Relaxed crystal structures

LaLu7Ta8O32 (C2), relaxed in r2SCANh:
{"group": "C2", "cell": {"a": 13.822, "b": 10.93, "c": 10.155, "beta": 130.83}, "sites": [["La", "2a", 0, 0, 0], ["Lu", "2a", 0, 0.4981, 0], ["Lu", "2b", 0, 0.4998, 0.5], ["Lu", "2b", 0, 0.9974, 0.5], ["Lu", "4c", 0.2468, 0.2683, 0.7476], ["Lu", "4c", 0.2488, 0.2701, 0.2512], ["Ta", "4c", 0.0015, 0.2317, 0.2542], ["Ta", "4c", 0.0015, 0.7292, 0.7483], ["Ta", "4c", 0.247, 0.5361, 0.495], ["Ta", "4c", 0.2479, 0.5375, 0.0024], ["O", "4c", 0.0731, 0.3402, 0.6943], ["O", "4c", 0.0746, 0.3413, 0.1999], ["O", "4c", 0.0775, 0.8396, 0.7], ["O", "4c", 0.0837, 0.8348, 0.2127], ["O", "4c", 0.1211, 0.596, 0.2576], ["O", "4c", 0.1218, 0.0982, 0.7562], ["O", "4c", 0.1221, 0.667, 0.4903], ["O", "4c", 0.1236, 0.5975, 0.7599], ["O", "4c", 0.1258, 0.1667, 0.495], ["O", "4c", 0.126, 0.6685, 0.9929], ["O", "4c", 0.1288, 0.171, 0.9892], ["O", "4c", 0.1329, 0.1089, 0.2704], ["O", "4c", 0.1738, 0.4277, 0.5503], ["O", "4c", 0.1735, 0.4285, 0.055], ["O", "4c", 0.1735, 0.9267, 0.5496], ["O", "4c", 0.183, 0.9221, 0.051]]}

Lu7GaTa8O32 (C2), relaxed in r2SCANh:
{"group": "C2", "cell": {"a": 13.812, "b": 11.217, "c": 9.927, "beta": 131.63}, "sites": [["Lu", "2a", 0, 0, 0], ["Lu", "2a", 0, 0.4834, 0], ["Lu", "2b", 0, 0.5028, 0.5], ["Lu", "4c", 0.2471, 0.7942, 0.248], ["Lu", "4c", 0.2495, 0.7714, 0.7518], ["Ga", "2b", 0, 0.9675, 0.5], ["Ta", "4c", 0.0061, 0.7282, 0.7562], ["Ta", "4c", 0.0085, 0.2306, 0.2654], ["Ta", "4c", 0.2383, 0.0443, 0.9774], ["Ta", "4c", 0.2487, 0.544, 0.4913], ["O", "4c", 0.0693, 0.8369, 0.1934], ["O", "4c", 0.0722, 0.3366, 0.6918], ["O", "4c", 0.0727, 0.8359, 0.6897], ["O", "4c", 0.081, 0.3354, 0.2049], ["O", "4c", 0.0861, 0.0813, 0.7184], ["O", "4c", 0.1003, 0.5915, 0.2417], ["O", "4c", 0.12, 0.0979, 0.2555], ["O", "4c", 0.123, 0.598, 0.762], ["O", "4c", 0.1302, 0.6762, 0.4939], ["O", "4c", 0.1308, 0.1776, 0.9849], ["O", "4c", 0.1517, 0.6801, 0.0128], ["O", "4c", 0.1593, 0.1899, 0.512], ["O", "4c", 0.1625, 0.9458, 0.5496], ["O", "4c", 0.1721, 0.9407, 0.0473], ["O", "4c", 0.1736, 0.4409, 0.5481], ["O", "4c", 0.1789, 0.435, 0.0584]]}

Lu7TiTa8O32 (C2), relaxed in r2SCANh:
{"group": "C2", "cell": {"a": 13.811, "b": 11.197, "c": 9.98, "beta": 131.56}, "sites": [["Lu", "2a", 0, 0, 0], ["Lu", "2a", 0, 0.4863, 0], ["Lu", "2b", 0, 0.5027, 0.5], ["Lu", "4c", 0.2482, 0.7913, 0.2489], ["Lu", "4c", 0.2496, 0.2728, 0.2478], ["Ti", "2b", 0, 0.969, 0.5], ["Ta", "4c", 0.0054, 0.7287, 0.7566], ["Ta", "4c", 0.0061, 0.2316, 0.2614], ["Ta", "4c", 0.2406, 0.0443, 0.9827], ["Ta", "4c", 0.2485, 0.5454, 0.4939], ["O", "4c", 0.0708, 0.8377, 0.1945], ["O", "4c", 0.0726, 0.3382, 0.6931], ["O", "4c", 0.075, 0.8364, 0.6953], ["O", "4c", 0.0795, 0.3369, 0.2027], ["O", "4c", 0.0929, 0.0867, 0.7293], ["O", "4c", 0.1033, 0.5928, 0.2444], ["O", "4c", 0.1192, 0.0985, 0.2547], ["O", "4c", 0.1215, 0.5984, 0.7603], ["O", "4c", 0.1315, 0.1783, 0.989], ["O", "4c", 0.1309, 0.677, 0.4943], ["O", "4c", 0.1481, 0.6796, 0.01], ["O", "4c", 0.1554, 0.1896, 0.5079], ["O", "4c", 0.1645, 0.9441, 0.5489], ["O", "4c", 0.1727, 0.9398, 0.0489], ["O", "4c", 0.1741, 0.441, 0.5498], ["O", "4c", 0.1782, 0.4357, 0.0573]]}

TlLu7Ta8O32 (C2), relaxed in r2SCANh:
{"group": "C2", "cell": {"a": 13.922, "b": 11.275, "c": 10.034, "beta": 131.72}, "sites": [["Tl", "2a", 0, 0, 0], ["Lu", "2a", 0, 0.5108, 0], ["Lu", "2b", 0, 0.0062, 0.5], ["Lu", "2b", 0, 0.5066, 0.5], ["Lu", "4c", 0.2481, 0.2952, 0.7482], ["Lu", "4c", 0.2487, 0.3001, 0.2495], ["Ta", "4c", 0.001, 0.7427, 0.2536], ["Ta", "4c", 0.0023, 0.2464, 0.7532], ["Ta", "4c", 0.2484, 0.0591, 0.4962], ["Ta", "4c", 0.2493, 0.5613, 0.0011], ["O", "4c", 0.0723, 0.3518, 0.194], ["O", "4c", 0.0735, 0.3512, 0.6945], ["O", "4c", 0.0742, 0.8494, 0.6957], ["O", "4c", 0.0789, 0.8461, 0.2041], ["O", "4c", 0.105, 0.1104, 0.2425], ["O", "4c", 0.1068, 0.6073, 0.7493], ["O", "4c", 0.1103, 0.1106, 0.7475], ["O", "4c", 0.1114, 0.6071, 0.2542], ["O", "4c", 0.1368, 0.6939, 0.9999], ["O", "4c", 0.1406, 0.1954, 0.4968], ["O", "4c", 0.1419, 0.6939, 0.5048], ["O", "4c", 0.1491, 0.2016, 0.0014], ["O", "4c", 0.1748, 0.9542, 0.5513], ["O", "4c", 0.176, 0.4559, 0.056], ["O", "4c", 0.1773, 0.4538, 0.5569], ["O", "4c", 0.1779, 0.9537, 0.0535]]}

HoLu7Ta8O32 (C2), relaxed in r2SCANh:
{"group": "C2", "cell": {"a": 13.754, "b": 10.826, "c": 10.108, "beta": 130.84}, "sites": [["Ho", "2a", 0, 0.015, 0], ["Lu", "2a", 0, 0.5136, 0], ["Lu", "2b", 0, 0.0137, 0.5], ["Lu", "2b", 0, 0.5141, 0.5], ["Lu", "4c", 0.2498, 0.2826, 0.7498], ["Lu", "4c", 0.2499, 0.2824, 0.2502], ["Ta", "4c", -0.0003, 0.7465, 0.2499], ["Ta", "4c", -0.0004, 0.2465, 0.7492], ["Ta", "4c", 0.2506, 0.0497, 0.5011], ["Ta", "4c", 0.2498, 0.5498, 0.0003], ["O", "4c", 0.0772, 0.3567, 0.2014], ["O", "4c", 0.0769, 0.3566, 0.7007], ["O", "4c", 0.0775, 0.8566, 0.7014], ["O", "4c", 0.0782, 0.8563, 0.203], ["O", "4c", 0.1276, 0.1163, 0.2618], ["O", "4c", 0.1263, 0.6148, 0.7598], ["O", "4c", 0.1256, 0.1148, 0.7593], ["O", "4c", 0.1255, 0.6147, 0.2591], ["O", "4c", 0.1242, 0.6814, 0.9907], ["O", "4c", 0.1241, 0.1812, 0.4912], ["O", "4c", 0.1233, 0.6814, 0.4899], ["O", "4c", 0.1236, 0.1811, -0.0101], ["O", "4c", 0.1728, 0.9396, 0.5488], ["O", "4c", 0.1726, 0.4397, 0.0491], ["O", "4c", 0.1725, 0.4398, 0.5484], ["O", "4c", 0.1739, 0.9388, 0.0487]]}

Lu7Ta8SbO32 (C2), relaxed in r2SCAN:
{"group": "C2", "cell": {"a": 13.76, "b": 10.901, "c": 10.141, "beta": 130.53}, "sites": [["Lu", "2a", 0, 0, 0], ["Lu", "2a", 0, 0.4968, 0], ["Lu", "2b", 0, 0.5026, 0.5], ["Lu", "4c", 0.2443, 0.2661, 0.2446], ["Lu", "4c", 0.2461, 0.2719, 0.7505], ["Ta", "4c", 0.0009, 0.231, 0.2526], ["Ta", "4c", 0.0032, 0.7278, 0.248], ["Ta", "4c", 0.2495, 0.5388, 0.5022], ["Ta", "4c", 0.2496, 0.5391, 0.999], ["Sb", "2b", 0, 0.9712, 0.5], ["O", "4c", 0.0734, 0.3405, 0.1953], ["O", "4c", 0.0727, 0.3461, 0.6975], ["O", "4c", 0.0732, 0.8386, 0.6912], ["O", "4c", 0.0782, 0.8407, 0.2016], ["O", "4c", 0.1194, 0.5964, 0.2579], ["O", "4c", 0.1215, 0.1656, 0.9926], ["O", "4c", 0.121, 0.6672, 0.9905], ["O", "4c", 0.1229, 0.0973, 0.2563], ["O", "4c", 0.1261, 0.6029, 0.7603], ["O", "4c", 0.1259, 0.669, 0.4926], ["O", "4c", 0.1332, 0.1127, 0.7697], ["O", "4c", 0.1392, 0.1797, 0.4924], ["O", "4c", 0.1717, 0.9254, 0.0444], ["O", "4c", 0.175, 0.4309, 0.5569], ["O", "4c", 0.177, 0.427, 0.0543], ["O", "4c", 0.1773, 0.9244, 0.5514]]}

Lu6MgZrTa8O32 (C2), no spin, relaxed in r2SCANh:
{"group": "C2", "cell": {"a": 13.853, "b": 11.257, "c": 9.921, "beta": 131.74}, "sites": [["Lu", "2a", 0, 0, 0], ["Mg", "2a", 0, 0.4683, 0], ["Lu", "2b", 0, 0.4923, 0.5], ["Lu", "4c", 0.2479, 0.7917, 0.2494], ["Lu", "4c", 0.2468, 0.2733, 0.2453], ["Zr", "2b", 0, 0.9766, 0.5], ["Ta", "4c", 0.0055, 0.7246, 0.761], ["Ta", "4c", 0.0076, 0.2279, 0.2583], ["Ta", "4c", 0.2482, 0.0402, 0.991], ["Ta", "4c", 0.2406, 0.545, 0.4822], ["O", "4c", 0.069, 0.835, 0.1917], ["O", "4c", 0.0725, 0.3306, 0.6929], ["O", "4c", 0.0733, 0.8311, 0.6909], ["O", "4c", 0.0784, 0.3338, 0.202], ["O", "4c", 0.0939, 0.0795, 0.7311], ["O", "4c", 0.0932, 0.5872, 0.2298], ["O", "4c", 0.1202, 0.0952, 0.2592], ["O", "4c", 0.1153, 0.5919, 0.7537], ["O", "4c", 0.1308, 0.1741, 0.9901], ["O", "4c", 0.1365, 0.6776, 0.4937], ["O", "4c", 0.1596, 0.6865, 0.0111], ["O", "4c", 0.152, 0.1803, 0.5128], ["O", "4c", 0.1709, 0.9391, 0.5547], ["O", "4c", 0.1736, 0.9397, 0.051], ["O", "4c", 0.1732, 0.4385, 0.5466], ["O", "4c", 0.1726, 0.4375, 0.0541]]}

Lu7YTa8O32 (C2), relaxed in r2SCANh:
{"group": "C2", "cell": {"a": 13.759, "b": 10.841, "c": 10.113, "beta": 130.84}, "sites": [["Lu", "2a", 0, 0, 0], ["Lu", "2a", 0, 0.4994, 0], ["Lu", "2b", 0, 0.9994, 0.5], ["Lu", "4c", 0.2495, 0.7687, 0.2496], ["Lu", "4c", 0.2498, 0.7688, 0.7503], ["Y", "2b", 0, 0.5007, 0.5], ["Ta", "4c", 0.0004, 0.2321, 0.2498], ["Ta", "4c", 0.0005, 0.7325, 0.7512], ["Ta", "4c", 0.2492, 0.0359, 0.9986], ["Ta", "4c", 0.2496, 0.0362, 0.5005], ["O", "4c", 0.0764, 0.8423, 0.1999], ["O", "4c", 0.0774, 0.3422, 0.201], ["O", "4c", 0.0768, 0.8425, 0.7011], ["O", "4c", 0.0787, 0.3415, 0.704], ["O", "4c", 0.1235, 0.1675, 0.9901], ["O", "4c", 0.1245, 0.6674, 0.9916], ["O", "4c", 0.1245, 0.6678, 0.49], ["O", "4c", 0.1249, 0.1002, 0.7589], ["O", "4c", 0.1245, 0.1677, 0.491], ["O", "4c", 0.1251, 0.6005, 0.2589], ["O", "4c", 0.1258, 0.1005, 0.2597], ["O", "4c", 0.1279, 0.6029, 0.7624], ["O", "4c", 0.1729, 0.426, 0.0491], ["O", "4c", 0.1727, 0.9262, 0.0487], ["O", "4c", 0.1728, 0.9262, 0.5498], ["O", "4c", 0.1749, 0.4248, 0.5491]]}

Lu7BiTa8O32 (C2), relaxed in r2SCANh:
{"group": "C2", "cell": {"a": 13.792, "b": 10.916, "c": 10.138, "beta": 130.81}, "sites": [["Lu", "2a", 0, 0, 0], ["Lu", "2a", 0, 0.4999, 0], ["Lu", "2b", 0, 0.0016, 0.5], ["Lu", "4c", 0.2467, 0.7697, 0.2469], ["Lu", "4c", 0.2478, 0.7725, 0.7504], ["Bi", "2b", 0, 0.4914, 0.5], ["Ta", "4c", 0, 0.7333, 0.2491], ["Ta", "4c", 0.0017, 0.2309, 0.2481], ["Ta", "4c", 0.2485, 0.0402, 0.5022], ["Ta", "4c", 0.2486, 0.0389, 0.9973], ["O", "4c", 0.0739, 0.8419, 0.1955], ["O", "4c", 0.0743, 0.8443, 0.6993], ["O", "4c", 0.0777, 0.3415, 0.2005], ["O", "4c", 0.0787, 0.3387, 0.7033], ["O", "4c", 0.121, 0.0989, 0.2584], ["O", "4c", 0.1223, 0.5997, 0.2557], ["O", "4c", 0.123, 0.1005, 0.7586], ["O", "4c", 0.1235, 0.1696, 0.9913], ["O", "4c", 0.1251, 0.6688, 0.9935], ["O", "4c", 0.1262, 0.1707, 0.4928], ["O", "4c", 0.1302, 0.6094, 0.7668], ["O", "4c", 0.1336, 0.6763, 0.491], ["O", "4c", 0.1727, 0.4283, 0.0476], ["O", "4c", 0.1739, 0.9313, 0.5549], ["O", "4c", 0.1749, 0.9295, 0.0517], ["O", "4c", 0.1802, 0.4255, 0.5509]]}

Lu7ScTa8O32 (C2), relaxed in r2SCANh:
{"group": "C2", "cell": {"a": 13.855, "b": 11.192, "c": 9.997, "beta": 131.61}, "sites": [["Lu", "2a", 0, 0, 0], ["Lu", "2a", 0, 0.4907, 0], ["Lu", "2b", 0, 0.5016, 0.5], ["Lu", "4c", 0.2483, 0.7905, 0.2496], ["Lu", "4c", 0.2493, 0.2779, 0.2493], ["Sc", "2b", 0, 0.9798, 0.5], ["Ta", "4c", 0.0043, 0.2331, 0.2579], ["Ta", "4c", 0.004, 0.7314, 0.7544], ["Ta", "4c", 0.2437, 0.0462, 0.9884], ["Ta", "4c", 0.2485, 0.5468, 0.4955], ["O", "4c", 0.0714, 0.8396, 0.1952], ["O", "4c", 0.0736, 0.3389, 0.6943], ["O", "4c", 0.0748, 0.838, 0.694], ["O", "4c", 0.0769, 0.3389, 0.2], ["O", "4c", 0.0973, 0.0898, 0.7341], ["O", "4c", 0.1051, 0.5961, 0.2457], ["O", "4c", 0.117, 0.0999, 0.2532], ["O", "4c", 0.1179, 0.5985, 0.7575], ["O", "4c", 0.1325, 0.6795, 0.4958], ["O", "4c", 0.1344, 0.1806, 0.9921], ["O", "4c", 0.1461, 0.682, 0.0071], ["O", "4c", 0.1506, 0.188, 0.5057], ["O", "4c", 0.171, 0.9429, 0.552], ["O", "4c", 0.1733, 0.9411, 0.05], ["O", "4c", 0.1741, 0.4419, 0.5509], ["O", "4c", 0.1774, 0.4386, 0.0563]]}

Lu7InTa8O32 (C2), relaxed in r2SCANh:
{"group": "C2", "cell": {"a": 13.901, "b": 11.265, "c": 9.997, "beta": 131.73}, "sites": [["Lu", "2a", 0, 0, 0], ["Lu", "2a", 0, 0.4932, 0], ["Lu", "2b", 0, 0.5031, 0.5], ["Lu", "4c", 0.2478, 0.2823, 0.2483], ["Lu", "4c", 0.2492, 0.7942, 0.25], ["In", "2b", 0, 0.9824, 0.5], ["Ta", "4c", 0.0039, 0.2358, 0.2575], ["Ta", "4c", 0.0037, 0.7329, 0.7553], ["Ta", "4c", 0.2447, 0.0493, 0.9898], ["Ta", "4c", 0.2483, 0.5511, 0.4971], ["O", "4c", 0.0717, 0.8406, 0.1946], ["O", "4c", 0.0727, 0.341, 0.6932], ["O", "4c", 0.0751, 0.3408, 0.1976], ["O", "4c", 0.0774, 0.8375, 0.699], ["O", "4c", 0.0966, 0.0941, 0.7339], ["O", "4c", 0.1037, 0.5976, 0.2457], ["O", "4c", 0.1145, 0.1022, 0.2505], ["O", "4c", 0.115, 0.5985, 0.757], ["O", "4c", 0.134, 0.6835, 0.4973], ["O", "4c", 0.1376, 0.1847, 0.9931], ["O", "4c", 0.1468, 0.6852, 0.0084], ["O", "4c", 0.1525, 0.1925, 0.5055], ["O", "4c", 0.1738, 0.9451, 0.0505], ["O", "4c", 0.1743, 0.9462, 0.5531], ["O", "4c", 0.1747, 0.4463, 0.5528], ["O", "4c", 0.1781, 0.443, 0.058]]}
